Relaxed structures: Fm-3m ScS(100) on Fm-3m MgS(100)

1 cell of ScS(100) on 1 of MgS(100), with [01-1] along [011]; the film is strained by −0.5% and −0.5% in the plane and +0.4% along its normal. The learned potential PET-MAD placed the film on the substrate, for up to three pairs of terminations. DFT then relaxed up to 6 Å on each side of the interface, with the rest of the substrate held and the rest of the film rigid, and the same atoms of each slab alone.

The interface (7 Mg, 12 S and 5 Sc atoms), relaxed in r2SCAN+rVV10:
24
Lattice="3.6629 0 0 0 3.6629 0 0 0 43.2" pbc="T T F"
S 1.83 1.828 7.202
Mg 3.66 3.662 7.386
Mg 1.831 1.831 9.813
S 3.662 3.66 9.893
Mg 0 0 12.457
S 1.831 1.831 12.457
S 0 0 15.047
Mg 1.831 1.831 15.047
Mg 0 0 17.637
S 1.831 1.831 17.637
S 0 0.006 20.235
Mg 1.831 1.837 20.247
Mg 0 0.01 22.825
S 1.831 1.841 22.848
S 0 0.011 25.412
Sc 1.832 1.842 25.589
Sc 0 0.011 28.057
S 1.832 1.843 28.098
S 0 0.011 30.659
Sc 1.832 1.842 30.659
S 1.831 1.838 33.204
Sc 0.001 0.007 33.289
Sc 1.831 1.837 35.667
S 0 0.006 35.98

The strained slab of Fm-3m ScS(100) alone (5 S and 5 Sc atoms), relaxed in r2SCAN+rVV10:
10
Lattice="3.6629 0 0 0 3.6629 0 0 0 24" pbc="T T F"
S 3.66 0.007 6.665
Sc 1.828 1.838 7.021
Sc 3.66 0.008 9.36
S 1.829 1.839 9.46
S 3.66 0.01 12.003
Sc 1.829 1.842 12.003
S 1.828 1.837 14.548
Sc 3.661 0.006 14.633
Sc 1.829 1.836 17.012
S 3.66 0.005 17.324
